Relaxed point defects in Hf2P2O9 (Cmce)

Each is one defect in a periodic cell, named by the atoms that it adds and removes. Nearby atoms may have rearranged, and its site needn't be the most stable one. Unless it was free, the lattice is the bulk crystal's, which may come from another functional.

Hf in place of one O atom (Hf17O71P16, charge +5, atomic moments summing to 0.6 μB), loosely relaxed in r2SCAN:
104
Lattice="6.6103 -8.6609 0 -6.6103 -8.6609 0 0 0 -11.8644" pbc="T T T"
Hf -3.32 -11.224 -11.089
Hf 3.25 -11.216 -11.108
O 1.12 -11.393 -10.976
Hf -0.034 -6.899 -11.026
Hf -0.016 -15.473 -10.941
O -1.199 -11.294 -10.91
O -2.179 -7.159 -10.935
O -4.505 -6.951 -10.87
O 4.471 -7.082 -10.821
O 2.147 -7.002 -10.776
O -1.188 -2.671 -10.824
O 1.12 -2.712 -10.842
O -0.087 -13.541 -10.482
O 3.24 -9.255 -10.398
O -3.526 -9.244 -10.389
O -0.069 -4.905 -10.422
P -0.042 -12.038 -10.174
P -3.368 -7.774 -10.115
P 3.294 -7.804 -10.052
P -0.039 -3.447 -10.075
O 0.042 -16.31 -9.166
O -3.309 -11.878 -9.176
O 3.307 -11.785 -9.158
O 0.038 -7.391 -9.089
O 0.014 -11.789 -8.702
O -3.267 -7.444 -8.661
O 3.336 -7.538 -8.586
O -0.014 -3.193 -8.605
P 0.081 -16.491 -7.657
P -3.274 -12.101 -7.679
P 3.333 -12.057 -7.67
P 0.074 -7.686 -7.609
O 0.114 -9.171 -7.38
O -3.266 -4.875 -7.386
O 3.36 -4.908 -7.331
O 0.134 -0.609 -7.29
O -1.088 -15.734 -6.962
O 1.221 -15.646 -7.009
O -2.102 -11.318 -6.997
O -4.431 -11.359 -6.938
O 2.165 -11.336 -6.931
O 4.5 -11.337 -6.907
O -1.106 -7.002 -6.867
O 1.231 -6.952 -6.85
Hf 0.037 -11.124 -6.732
Hf 3.349 -6.922 -6.66
Hf -3.216 -6.839 -6.688
Hf 0.03 -2.618 -6.661
O 0.029 -12.91 -5.92
O 3.361 -8.659 -5.874
O -3.339 -8.606 -5.917
O 0.091 -4.342 -5.849
Hf 0.098 -14.697 -5.417
Hf -3.232 -10.399 -5.279
Hf 3.299 -10.456 -5.163
Hf 0.028 -6.11 -5.095
O -2.008 -14.625 -5.023
O -1.128 -10.235 -5
O 1.195 -10.31 -4.924
O -2.114 -5.985 -4.871
O -4.457 -5.95 -4.94
O 1.227 -1.701 -4.874
O -1.122 -1.567 -4.862
O 2.274 -5.978 -4.587
O -3.143 -12.385 -4.476
O 3.355 -12.435 -4.372
O 0.086 -8.08 -4.434
O 0.238 -16.726 -4.252
P 3.52 -5.182 -4.26
P 0.035 -9.563 -4.203
P -3.29 -5.257 -4.153
P 0.091 -0.96 -4.189
O -0.033 -14.4 -3.193
O -3.279 -9.942 -3.243
O 3.348 -9.847 -3.207
O -0.022 -5.493 -3.168
O -0.02 -9.876 -2.729
O -3.401 -5.644 -2.681
O 4.065 -5.332 -2.682
O 0.115 -1.053 -2.629
P -0.994 -13.741 -2.171
Hf 0.598 -16.273 -2.124
P -3.47 -9.654 -1.797
O -0.684 -12.373 -1.749
P 3.303 -9.557 -1.741
O -4.018 -8.16 -1.697
P -0.01 -5.244 -1.704
O 3.332 -8.056 -1.48
O -0.08 -3.755 -1.415
O -1.009 -14.85 -1.065
O -4.528 -10.517 -1.041
O 2.13 -10.276 -1.012
O 4.477 -10.26 -0.956
O -1.15 -6.004 -0.961
O 1.204 -5.912 -0.986
O -2.244 -9.945 -0.919
Hf -0.04 -10.353 -0.786
Hf -3.234 -6.1 -0.698
Hf -0.05 -1.913 -0.642
Hf 3.213 -6.189 -0.548
O 0.082 -17.117 -0.386
O -3.181 -13.017 -0.045
O 3.218 -13.015 -0.042
O 0.068 -8.632 -0.007

Hf in place of one O atom (Hf17O71P16, charge -1, atomic moments summing to 0.7 μB), loosely relaxed in r2SCAN:
104
Lattice="6.6103 -8.6609 0 -6.6103 -8.6609 0 0 0 -11.8644" pbc="T T T"
O 0.123 -8.702 -11.826
O -2.953 -4.3 -11.77
Hf -0.021 -6.916 -11.188
Hf -0.084 -15.416 -11.1
Hf -3.276 -11.235 -11.149
Hf 3.32 -11.218 -11.091
O -2.146 -7.115 -10.908
O 1.189 -2.735 -10.869
O 1.196 -11.484 -10.801
O -1.149 -11.269 -10.84
O -4.487 -6.951 -10.827
O 2.102 -6.961 -10.838
O -1.112 -2.534 -10.781
O 4.422 -7.005 -10.729
O -3.432 -9.238 -10.43
O 3.212 -9.206 -10.408
O -0.103 -4.871 -10.438
O -0.256 -13.533 -10.136
P -0.04 -12.044 -10.053
P -3.345 -7.758 -10.148
P 3.227 -7.737 -10.087
P -0.002 -3.415 -10.113
O 0.041 -16.276 -9.195
O -3.276 -11.775 -9.166
O -0.009 -7.416 -9.177
O 3.354 -11.751 -9.116
O -3.27 -7.491 -8.66
O 0.003 -11.622 -8.612
O 3.175 -7.52 -8.597
O 0.047 -3.171 -8.625
P 0.015 -16.459 -7.715
P -3.282 -12.066 -7.691
P -0.007 -7.683 -7.705
P 3.319 -12.053 -7.648
O 0.015 -9.152 -7.387
O -3.332 -4.873 -7.391
O 3.324 -4.884 -7.425
O 0.026 -0.597 -7.335
O -1.173 -15.729 -7.012
O 1.179 -15.706 -6.999
O -1.176 -6.978 -6.962
O 4.495 -11.353 -6.894
O -4.45 -11.344 -6.944
O -2.131 -11.325 -6.935
O 2.169 -11.295 -6.913
O 1.143 -6.953 -6.941
Hf 0.022 -11.117 -6.675
Hf -3.305 -6.885 -6.706
Hf 3.272 -6.882 -6.681
Hf 0.024 -2.569 -6.686
O 0.025 -12.918 -6.035
O -3.312 -8.662 -5.928
O 3.303 -8.651 -5.892
O 0.011 -4.321 -5.917
Hf -0.025 -14.697 -5.356
Hf -3.27 -10.452 -5.202
Hf 3.314 -10.434 -5.158
Hf -0.006 -6.103 -5.187
O 4.421 -5.975 -5.06
O -4.451 -5.978 -4.967
O -2.128 -5.964 -5.005
O -1.146 -10.278 -4.933
O 1.183 -10.27 -4.905
O 2.119 -5.968 -4.946
O 1.195 -1.716 -4.897
O -1.139 -1.604 -4.911
O -3.292 -12.438 -4.492
O 3.313 -12.433 -4.488
O -0.001 -8.079 -4.454
O 0.159 -16.775 -4.359
P 0.009 -9.556 -4.169
P -3.28 -5.257 -4.221
P 3.308 -5.26 -4.22
P 0.055 -0.965 -4.177
O -0.183 -14.349 -3.511
O -3.279 -9.886 -3.234
O 3.346 -9.904 -3.188
O 0.009 -5.474 -3.244
O -3.162 -5.576 -2.765
O 3.317 -5.572 -2.754
O -0.007 -9.845 -2.699
O 0.025 -1.161 -2.677
Hf 0.121 -15.751 -2.212
P -3.354 -9.591 -1.756
P -0.025 -5.231 -1.754
P 3.249 -9.608 -1.708
O 3.004 -8.153 -1.464
O -3.565 -8.114 -1.521
O -0.103 -3.75 -1.455
O 0.223 -12.404 -1.295
O -1.392 -15.308 -1.096
O -1.148 -6.05 -1.056
P 0.976 -13.826 -1.007
O 2.165 -10.464 -0.995
O -4.468 -10.434 -1.05
O -2.15 -10.203 -0.979
O 1.162 -5.906 -1.01
O 4.483 -10.183 -0.941
Hf 0.005 -10.517 -0.759
Hf 3.31 -6.164 -0.756
Hf -3.338 -6.037 -0.727
Hf 0.01 -1.778 -0.668
O -6.46 -8.555 -0.229
O -3.176 -13.011 -0.028

Hf in place of one O atom (Hf17O71P16, charge -3, atomic moments summing to 0.6 μB), loosely relaxed in r2SCAN:
104
Lattice="6.6103 -8.6609 0 -6.6103 -8.6609 0 0 0 -11.8644" pbc="T T T"
O -3.066 -13.106 -11.827
O -3.108 -4.303 -11.739
Hf -0.083 -15.408 -11.329
Hf -3.381 -11.276 -11.268
Hf -0.023 -6.939 -11.176
Hf 3.21 -11.207 -11.072
O -4.495 -6.866 -10.973
O -1.221 -11.236 -10.883
O -2.152 -7.175 -10.9
O 1.115 -11.469 -10.835
O 4.454 -7.13 -10.758
O 2.117 -6.958 -10.816
O 1.129 -2.864 -10.795
O -1.176 -2.612 -10.766
O -3.623 -9.211 -10.429
O -0.29 -13.536 -10.331
O 3.109 -9.224 -10.3
O -0.216 -4.943 -10.34
P -3.422 -7.735 -10.214
P -0.119 -12.06 -10.12
P 3.226 -7.741 -10.062
P -0.082 -3.475 -10.04
O 0.109 -16.033 -9.163
O -3.253 -11.798 -9.2
O 0.072 -7.508 -9.181
O 3.328 -11.737 -9.094
O -3.393 -7.396 -8.72
O -0.057 -11.746 -8.636
O 3.248 -7.459 -8.575
O -0.045 -3.181 -8.567
P 0.03 -16.313 -7.699
P -3.274 -12.041 -7.726
P 0.059 -7.723 -7.699
P 3.339 -12.004 -7.62
O 0.076 -9.193 -7.363
O 3.316 -4.856 -7.389
O -3.259 -4.826 -7.351
O 0.002 -0.48 -7.4
O -1.142 -15.586 -6.96
O -4.434 -11.293 -7.007
O -2.099 -11.347 -6.958
O -1.126 -6.984 -7.018
O 2.165 -11.284 -6.907
O 4.503 -11.261 -6.887
O 1.202 -6.97 -6.94
O 1.177 -15.63 -6.85
Hf -3.275 -6.862 -6.753
Hf 0.038 -11.184 -6.666
Hf 3.388 -6.823 -6.659
Hf 0.042 -2.451 -6.62
O -3.231 -8.619 -5.979
O 3.37 -8.585 -5.854
O 0.082 -4.265 -5.903
O 0.075 -12.912 -5.779
Hf -3.264 -10.417 -5.213
Hf 0.074 -6.064 -5.232
Hf 3.443 -10.363 -5.109
Hf 0.116 -14.697 -5.013
O -1.097 -10.261 -5.011
O -2.033 -5.921 -5.04
O 1.242 -1.626 -5.038
O -2.039 -14.541 -4.856
O 1.236 -10.251 -4.877
O -4.341 -5.976 -4.917
O 2.224 -5.968 -4.939
O -1.017 -1.586 -4.863
O 3.373 -12.388 -4.609
O -3.305 -12.402 -4.502
O 0.036 -8.055 -4.524
O -0.232 -16.635 -4.343
P -3.16 -5.188 -4.261
P 0.031 -9.529 -4.222
P 3.354 -5.204 -4.168
P 0.221 -0.836 -4.019
O -3.201 -9.958 -3.287
O 0.075 -5.559 -3.24
O 3.341 -9.946 -3.133
O 0.488 -14.467 -2.952
O -2.999 -5.359 -2.792
O -0.094 -9.781 -2.745
O 3.296 -5.476 -2.696
O -0.445 -1.174 -2.532
Hf -5.821 -7.953 -2.152
P -3.824 -9.567 -1.9
O -3.56 -7.836 -1.797
P -0.042 -5.314 -1.753
P 3.16 -9.625 -1.665
O 0.072 -12.402 -1.491
O 2.93 -8.155 -1.475
O -0.267 -3.843 -1.484
P 0.858 -13.825 -1.411
O -1.281 -15.434 -1.141
O -4.595 -10.955 -1.105
O -1.171 -6.136 -1.065
O 2.02 -10.45 -1.015
O -2.463 -10.047 -0.958
O 1.144 -5.903 -0.953
Hf -0.21 -10.484 -0.836
O 4.33 -10.188 -0.791
Hf 3.46 -6.225 -0.772
Hf -3.373 -5.991 -0.846
Hf -0.047 -1.944 -0.674
O -6.314 -8.685 -0.209
O 0.076 -8.72 -0.009

Hf in place of one O atom (Hf17O71P16, charge -5, atomic moments summing to 0.7 μB), loosely relaxed in r2SCAN:
104
Lattice="6.6103 -8.6609 0 -6.6103 -8.6609 0 0 0 -11.8644" pbc="T T T"
O -3.102 -13.083 -11.803
O -3.148 -4.277 -11.76
Hf 0.012 -15.353 -11.323
Hf -3.347 -11.244 -11.251
Hf -0.035 -6.913 -11.158
Hf 3.271 -11.198 -11.107
O -1.198 -11.197 -10.851
O -4.415 -6.888 -10.925
O 1.151 -11.391 -10.809
O 2.148 -6.944 -10.847
O 1.158 -2.81 -10.831
O -1.155 -2.587 -10.803
O -2.034 -7.266 -10.674
O 4.485 -7.119 -10.746
O -3.605 -9.235 -10.419
O -0.157 -4.899 -10.353
O -0.239 -13.489 -10.334
O 3.148 -9.212 -10.329
P -3.37 -7.766 -10.153
P -0.074 -12.013 -10.117
P 3.246 -7.731 -10.08
P -0.052 -3.421 -10.072
O 0.114 -16.025 -9.153
O -3.232 -11.824 -9.213
O 0.156 -7.485 -9.157
O 3.345 -11.761 -9.112
O -0.043 -11.723 -8.629
O -3.464 -7.481 -8.649
O 3.205 -7.458 -8.592
O -0.022 -3.134 -8.599
P 0.041 -16.359 -7.694
P -3.268 -12.065 -7.74
P 0.053 -7.742 -7.689
P 3.332 -12.042 -7.641
O 0.085 -9.213 -7.374
O -3.296 -4.865 -7.368
O 3.332 -4.883 -7.414
O 0.133 -0.534 -7.444
O -2.12 -11.35 -6.963
O -4.449 -11.347 -7.047
O -1.17 -7.052 -7.023
O 5.407 -7.102 -6.973
O 2.163 -11.31 -6.925
O 4.497 -11.304 -6.902
O 1.166 -6.97 -6.905
O 1.138 -15.626 -6.83
Hf 0.024 -11.221 -6.652
Hf -3.347 -6.915 -6.714
Hf 3.352 -6.846 -6.674
Hf 0.064 -2.487 -6.589
O -3.334 -8.678 -5.954
O -0.037 -4.355 -6
O 0.002 -12.975 -5.885
O 3.225 -8.608 -5.891
Hf -3.368 -10.489 -5.189
Hf 3.454 -10.368 -5.163
Hf 0.015 -6.097 -5.223
O -2.102 -5.967 -5.073
O -1.116 -10.299 -5.014
O -1.049 -1.38 -5.038
Hf 0.023 -14.678 -4.88
O 1.215 -10.309 -4.885
O 4.476 -5.961 -4.937
O 2.151 -5.924 -4.934
O 1.223 -2.073 -4.908
O -4.403 -5.998 -4.824
O 3.352 -12.405 -4.628
O 0.024 -8.097 -4.551
O -3.2 -12.441 -4.473
P -3.186 -5.2 -4.252
P 0.014 -9.571 -4.237
P 3.329 -5.243 -4.172
P 0.242 -0.639 -4.173
O -0.499 -16.407 -3.76
O -3.127 -9.958 -3.286
O 3.359 -9.933 -3.189
O -0.024 -5.614 -3.224
O 0.199 -13.947 -3.111
O -0.076 -9.788 -2.752
O -2.904 -5.36 -2.805
O 3.289 -5.533 -2.706
O -0.146 -1.296 -2.713
Hf -5.669 -7.937 -2.073
P -3.741 -9.565 -1.902
P 3.232 -9.62 -1.712
O -3.482 -7.896 -1.677
P -0.103 -5.352 -1.726
P 0.855 -13.717 -1.565
O 3.091 -8.142 -1.493
O -0.251 -3.865 -1.481
O 0.003 -12.314 -1.374
O -4.5 -10.938 -1.117
O -1.224 -15.119 -1.029
O 2.084 -10.406 -1.038
O -1.219 -6.131 -0.985
O 1.118 -5.936 -0.972
O 4.42 -10.227 -0.907
O -2.38 -10.06 -0.935
Hf -3.638 -5.924 -0.923
Hf -0.21 -10.43 -0.819
Hf 0.027 -1.935 -0.8
Hf 3.482 -6.192 -0.737
O -6.371 -8.672 -0.226
O 0.13 -8.678 -0.002

Hf in place of one P atom (Hf17O72P15, charge -1), loosely relaxed in r2SCAN:
104
Lattice="6.6103 -8.6609 0 -6.6103 -8.6609 0 0 0 -11.8644" pbc="T T T"
O -6.52 -8.704 -11.807
O 0.001 -8.572 -11.817
Hf -0.029 -15.55 -11.154
Hf -3.298 -11.205 -11.144
Hf 3.288 -11.212 -11.132
Hf -0.058 -6.82 -11.101
O 1.138 -11.404 -10.937
O -2.175 -7.052 -10.884
O 1.16 -2.705 -10.877
O -1.2 -11.222 -10.798
O -4.488 -6.962 -10.767
O 2.08 -6.982 -10.79
O -1.174 -2.598 -10.827
O 4.394 -7.053 -10.665
O -0.161 -13.521 -10.379
O -3.411 -9.226 -10.402
O 3.15 -9.239 -10.39
O -0.094 -4.841 -10.399
P -0.049 -12.037 -10.144
P -3.33 -7.754 -10.108
P -0.02 -3.369 -10.111
P 3.197 -7.779 -10.03
O 0.011 -16.232 -9.216
O -3.326 -11.797 -9.158
O 3.313 -11.795 -9.163
O -0.001 -7.375 -9.116
O 0.058 -11.671 -8.691
O -3.217 -7.505 -8.627
O 0.025 -3.119 -8.628
O 3.13 -7.58 -8.544
P 0.001 -16.476 -7.746
P -3.305 -12.078 -7.68
P 3.32 -12.079 -7.685
P 0.02 -7.689 -7.649
O 0.031 -9.168 -7.385
O -3.299 -4.897 -7.411
O 3.287 -4.897 -7.395
O -0.008 -0.618 -7.409
O -1.182 -15.744 -7.046
O -5.416 -7.104 -7.035
O 4.494 -11.371 -6.934
O -4.457 -11.345 -6.916
O -2.135 -11.346 -6.947
O 2.174 -11.321 -6.943
O -1.144 -6.972 -6.903
O 1.172 -6.961 -6.875
Hf 0.018 -11.194 -6.726
Hf -3.261 -6.901 -6.689
Hf 0.021 -2.558 -6.654
Hf 3.306 -6.892 -6.639
O 0.034 -13.058 -6.352
O -3.246 -8.679 -5.933
O 3.309 -8.661 -5.876
O 0.051 -4.331 -5.896
Hf 0.051 -14.749 -5.425
Hf 3.321 -10.462 -5.191
Hf -3.287 -10.447 -5.178
Hf 0.021 -6.104 -5.139
O -4.407 -6.035 -5.051
O 4.508 -5.952 -5.039
O -1.142 -10.347 -4.916
O 1.179 -10.335 -4.929
O -2.104 -5.98 -4.896
O -1.147 -1.638 -4.932
O 1.179 -1.602 -4.92
O 2.19 -6.019 -4.783
O -0.019 -16.715 -4.487
O 3.287 -12.461 -4.501
O -3.288 -12.441 -4.458
O 0.005 -8.115 -4.545
P 0.019 -9.582 -4.201
P -3.319 -5.28 -4.212
P 3.407 -5.258 -4.171
P 0.002 -0.871 -4.194
O 0.174 -13.79 -3.779
O -3.271 -9.851 -3.218
O 3.335 -9.887 -3.226
O -0.002 -5.515 -3.198
O 0.044 -9.758 -2.712
O -3.395 -5.559 -2.736
O 3.673 -5.511 -2.692
O -0.01 -1.143 -2.711
Hf -0.305 -13.872 -1.965
P 3.255 -9.58 -1.754
P -3.354 -9.551 -1.74
P -0.044 -5.235 -1.719
O -3.488 -8.075 -1.488
O 3.082 -8.113 -1.489
O -0.089 -3.752 -1.458
O -0.493 -12.12 -1.396
O -4.49 -10.375 -1.052
O 2.13 -10.393 -1.044
O 4.449 -10.208 -0.969
O -1.201 -5.987 -1.013
O 1.148 -5.913 -0.982
O -1.349 -15.13 -0.88
O 1.16 -14.62 -0.88
O -2.18 -10.142 -0.929
Hf 0.004 -10.359 -0.735
Hf -3.42 -6.115 -0.722
Hf -0.01 -1.767 -0.744
Hf 3.286 -6.19 -0.606
O -3.242 -13.006 0.001
O -3.246 -4.316 -0.009

P in place of one O atom (Hf16O71P17, charge +1), loosely relaxed in r2SCAN:
104
Lattice="6.6103 -8.6609 0 -6.6103 -8.6609 0 0 0 -11.8644" pbc="T T T"
O -6.5 -8.723 -11.766
Hf -0.021 -15.583 -11.103
Hf 3.336 -11.195 -11.105
Hf -3.253 -11.07 -11.116
Hf -0.04 -6.805 -11.09
O 1.151 -11.421 -10.937
O -2.176 -7.061 -10.907
O 4.435 -7.028 -10.868
O 1.249 -2.846 -10.95
O -1.103 -2.604 -10.856
O -1.153 -11.159 -10.774
O -4.496 -6.935 -10.832
O 2.133 -6.893 -10.846
O -0.212 -13.519 -10.48
O -3.442 -9.205 -10.388
O 3.175 -9.185 -10.444
O -0.115 -4.873 -10.358
P -0.035 -12.063 -10.135
P -3.349 -7.708 -10.118
P 3.255 -7.718 -10.115
P 0.027 -3.394 -10.126
O -3.279 -11.82 -9.208
O 3.342 -11.78 -9.166
O -0.016 -7.46 -9.162
O -0.017 -16.123 -9.15
O 0.073 -11.836 -8.654
O 0.098 -3.07 -8.665
O -3.292 -7.461 -8.642
O 3.282 -7.471 -8.638
P -0.002 -16.415 -7.674
P -3.276 -12.078 -7.705
P 3.34 -12.081 -7.686
P -0.005 -7.756 -7.682
O -0.012 -9.237 -7.419
O -3.278 -4.899 -7.417
O 3.326 -4.894 -7.428
O -0.003 -0.567 -7.387
O 1.174 -15.687 -6.951
O -2.108 -11.351 -6.969
O -4.43 -11.338 -6.959
O -1.162 -15.672 -6.938
O 4.51 -11.358 -6.949
O 2.178 -11.346 -6.947
O -1.163 -7.027 -6.929
O 1.164 -7.042 -6.941
Hf 0.036 -11.221 -6.689
Hf -3.294 -6.889 -6.661
Hf 3.309 -6.883 -6.674
Hf 0.042 -2.563 -6.67
O 0.026 -4.352 -5.952
O 0.021 -12.99 -5.926
O -3.285 -8.677 -5.926
O 3.343 -8.665 -5.942
Hf 0.019 -14.789 -5.235
Hf -3.268 -10.454 -5.18
Hf 3.34 -10.447 -5.215
Hf 0.007 -6.128 -5.198
O 1.195 -10.303 -4.95
O -4.445 -5.979 -4.967
O 2.147 -6.005 -4.982
O -1.133 -10.342 -4.922
O -2.124 -5.979 -4.908
O 4.482 -5.968 -4.908
O -1.133 -1.679 -4.921
O 1.197 -1.659 -4.92
O 0.008 -16.776 -4.52
O 3.312 -12.428 -4.49
O -3.358 -12.454 -4.446
O -0.001 -8.121 -4.44
P 0.03 -9.602 -4.186
P 3.281 -5.275 -4.197
P -3.302 -5.242 -4.2
P 0.024 -0.921 -4.199
O 0.153 -14.315 -3.25
O -3.228 -9.832 -3.197
O 3.335 -9.845 -3.234
O 0.054 -5.555 -3.214
O 0.069 -9.92 -2.706
O 3.193 -5.653 -2.734
O -3.337 -5.498 -2.714
O 0.029 -1.152 -2.707
P -0.218 -14.158 -1.797
P 3.284 -9.604 -1.758
P -0.025 -5.219 -1.752
P -1.401 -12.403 -1.659
P -3.351 -9.478 -1.74
O -3.582 -8.01 -1.517
O -0.114 -3.736 -1.512
O 3.134 -8.126 -1.442
O -1.204 -15.192 -1.145
O -4.442 -10.36 -1.03
O 2.148 -10.396 -1.037
O 4.476 -10.225 -0.981
O -1.17 -5.992 -1.022
O 1.048 -14.508 -0.919
O -2.162 -9.955 -0.852
O 1.173 -5.812 -0.921
Hf 3.277 -6.232 -0.8
Hf -3.361 -6.061 -0.765
Hf 0.019 -1.777 -0.771
Hf 0.038 -10.322 -0.695
O -2.63 -12.846 -0.461
O 0.077 -8.549 -0.028
O -3.245 -4.3 0.001

P in place of one O atom (Hf16O71P17, charge +3), loosely relaxed in r2SCAN:
104
Lattice="6.6103 -8.6609 0 -6.6103 -8.6609 0 0 0 -11.8644" pbc="T T T"
O 6.468 -8.694 -11.795
Hf -0.007 -15.587 -11.065
Hf -3.353 -11.216 -11.098
Hf 3.285 -11.029 -11.067
O -1.149 -11.434 -10.965
Hf 0.049 -6.759 -11.005
O 1.155 -11.251 -10.895
O 2.139 -7.05 -10.877
O 4.47 -6.922 -10.862
O -1.259 -2.772 -10.907
O -4.418 -7.098 -10.82
O -2.135 -6.934 -10.774
O 1.097 -2.594 -10.848
O 0.205 -13.545 -10.468
O -3.135 -9.23 -10.405
O 3.397 -9.181 -10.391
O 0.044 -4.841 -10.381
P 0.028 -12.084 -10.154
P 3.332 -7.678 -10.111
P -0.041 -3.357 -10.108
P -3.246 -7.786 -10.036
O -3.348 -11.785 -9.168
O 3.255 -11.843 -9.207
O -0.014 -16.165 -9.149
O -0.021 -7.409 -9.098
O -0.046 -11.788 -8.69
O -3.286 -7.536 -8.573
O 3.292 -7.438 -8.642
O -0.085 -3.088 -8.64
P -0.025 -16.448 -7.667
P -3.345 -12.074 -7.686
P 3.271 -12.088 -7.694
P -0.028 -7.737 -7.618
O -0.038 -9.22 -7.393
O -3.31 -4.903 -7.394
O 3.277 -4.892 -7.418
O -0.032 -0.592 -7.374
O -1.192 -15.691 -6.954
O -2.183 -11.339 -6.952
O 2.101 -11.347 -6.98
O 4.424 -11.325 -6.973
O 1.14 -15.697 -6.948
O -4.518 -11.369 -6.94
O -1.19 -7.021 -6.852
O 1.14 -7.025 -6.878
Hf -0.04 -11.215 -6.687
Hf 3.276 -6.846 -6.667
Hf -3.331 -6.912 -6.646
Hf -0.051 -2.585 -6.64
O -0.028 -12.994 -5.946
O -3.353 -8.663 -5.892
O 3.275 -8.633 -5.947
O -0.085 -4.375 -5.899
Hf -0.058 -14.797 -5.275
Hf -3.347 -10.47 -5.215
Hf 3.264 -10.391 -5.235
Hf 0.002 -6.138 -5.127
O -4.512 -5.959 -4.965
O -1.2 -10.333 -4.922
O 1.132 -10.336 -4.937
O 2.119 -5.975 -4.894
O 4.447 -5.972 -4.944
O 1.119 -1.684 -4.923
O -1.214 -1.649 -4.922
O -2.179 -6.036 -4.736
O -0.013 -16.769 -4.51
O -3.322 -12.43 -4.466
O 3.304 -12.413 -4.524
O -0.025 -8.15 -4.333
P -3.369 -5.212 -4.275
P -0.031 -9.644 -4.154
P 3.297 -5.24 -4.185
P -0.034 -0.918 -4.204
O 0.021 -14.291 -3.258
O -3.36 -9.887 -3.237
O 3.222 -9.822 -3.22
O -0.026 -5.536 -3.171
O -0.015 -10.06 -2.681
O 3.331 -5.516 -2.702
O -3.62 -5.324 -2.667
O -0.041 -1.164 -2.711
P 2.121 -12.634 -1.914
P 0.285 -14.166 -1.792
P -3.298 -9.636 -1.775
P 3.302 -9.502 -1.759
P -0.013 -5.22 -1.709
O -3.127 -8.128 -1.515
O 3.443 -8.036 -1.469
O 0.027 -3.743 -1.443
O 1.239 -15.19 -1.081
O -2.155 -10.381 -1.031
O 4.403 -10.347 -1.023
O -4.489 -10.201 -0.965
O 1.13 -5.974 -0.958
O -0.991 -14.392 -0.939
O 2.1 -10.085 -0.907
O -1.241 -5.861 -0.949
Hf 3.309 -6.057 -0.776
Hf -0.038 -1.76 -0.782
Hf -0.058 -10.237 -0.647
Hf -3.249 -6.392 -0.638
O 2.847 -12.913 -0.497
O -0.168 -8.509 -0.025
O 3.224 -4.311 -0.001

P in place of one O atom (Hf16O71P17, charge +5), loosely relaxed in r2SCAN:
104
Lattice="6.6103 -8.6609 0 -6.6103 -8.6609 0 0 0 -11.8644" pbc="T T T"
O -3.227 -13.015 -11.8
Hf 3.263 -11.197 -11.072
O -4.536 -6.857 -11.057
O 1.143 -11.436 -10.974
Hf -3.299 -11.224 -11.041
O -2.194 -7.145 -10.976
Hf 0.011 -6.941 -11.026
Hf -0.082 -15.412 -10.94
O -1.18 -11.277 -10.867
O 4.486 -7.112 -10.818
O 2.164 -7.004 -10.811
O -1.176 -2.715 -10.82
O 1.117 -2.727 -10.822
O -3.638 -9.18 -10.487
O -0.093 -13.534 -10.408
O 3.244 -9.256 -10.387
O -0.045 -4.934 -10.418
P -3.443 -7.714 -10.212
P -0.027 -12.019 -10.136
P 3.281 -7.799 -10.05
P -0.026 -3.483 -10.043
O 0.052 -16.244 -9.186
O -3.29 -11.828 -9.143
O 3.339 -11.768 -9.137
O 0.07 -7.436 -9.111
O -3.403 -7.356 -8.763
O 0.053 -11.746 -8.679
O 3.308 -7.525 -8.591
O -0.014 -3.221 -8.581
P 0.033 -16.456 -7.656
P -3.287 -12.104 -7.653
P 3.344 -12.04 -7.643
P 0.047 -7.705 -7.622
O 0.033 -9.18 -7.366
O -3.29 -4.858 -7.379
O 3.279 -4.913 -7.352
O 0.01 -0.594 -7.346
O -1.128 -15.661 -7.009
O 1.198 -15.686 -6.985
O -2.103 -11.369 -6.948
O -4.434 -11.322 -6.937
O 2.19 -11.289 -6.92
O 4.519 -11.349 -6.869
O -1.133 -6.96 -6.947
O 1.211 -6.995 -6.846
Hf 0.057 -11.144 -6.692
Hf -3.272 -6.838 -6.729
Hf 3.346 -6.919 -6.637
Hf 0.042 -2.597 -6.631
O 0.076 -12.941 -6.008
O -3.253 -8.616 -5.971
O 3.42 -8.665 -5.858
O 0.125 -4.331 -5.85
Hf 0.058 -14.695 -5.317
Hf -3.219 -10.399 -5.292
Hf 3.325 -10.454 -5.132
Hf 0.01 -6.119 -5.149
O -2.07 -14.562 -5.045
O -1.115 -10.295 -4.951
O 1.213 -10.277 -4.919
O -5.366 -10.245 -4.911
O -4.459 -5.978 -4.942
O -2.12 -5.972 -4.924
O -1.093 -1.671 -4.724
O 2.233 -6.01 -4.582
O 0.017 -16.687 -4.529
O -3.275 -12.377 -4.456
O 0.016 -8.083 -4.451
O 3.32 -12.45 -4.35
P 0.087 -0.826 -4.269
P 0.037 -9.561 -4.195
P -3.296 -5.278 -4.179
P 3.457 -5.173 -4.233
O -0.14 -14.095 -3.3
O -3.236 -9.975 -3.241
O 3.352 -9.845 -3.179
O -0.053 -5.522 -3.21
O 0.029 -9.847 -2.711
O -3.34 -5.696 -2.697
O 3.993 -5.3 -2.657
O 0.307 -0.844 -2.626
P -1.007 -13.67 -2.167
P -5.769 -8.04 -1.853
P -3.455 -9.81 -1.792
P 0.054 -5.28 -1.759
O -0.77 -12.289 -1.671
P 3.332 -9.551 -1.718
O -4.105 -8.321 -1.636
O -0.061 -3.782 -1.48
O 3.339 -8.062 -1.439
O -4.519 -10.681 -1.081
O 1.279 -5.908 -1.071
O -1.085 -14.678 -0.976
O 2.174 -10.291 -0.976
O 4.538 -10.239 -0.951
O -1.068 -6.019 -0.959
O -2.244 -9.996 -0.894
Hf -0.009 -10.401 -0.8
Hf -3.098 -6.031 -0.75
Hf 3.295 -6.157 -0.585
Hf -0.045 -2.028 -0.624
O -6.354 -8.521 -0.431
O 3.308 -12.968 -0.102
O 0.056 -8.667 -0.002
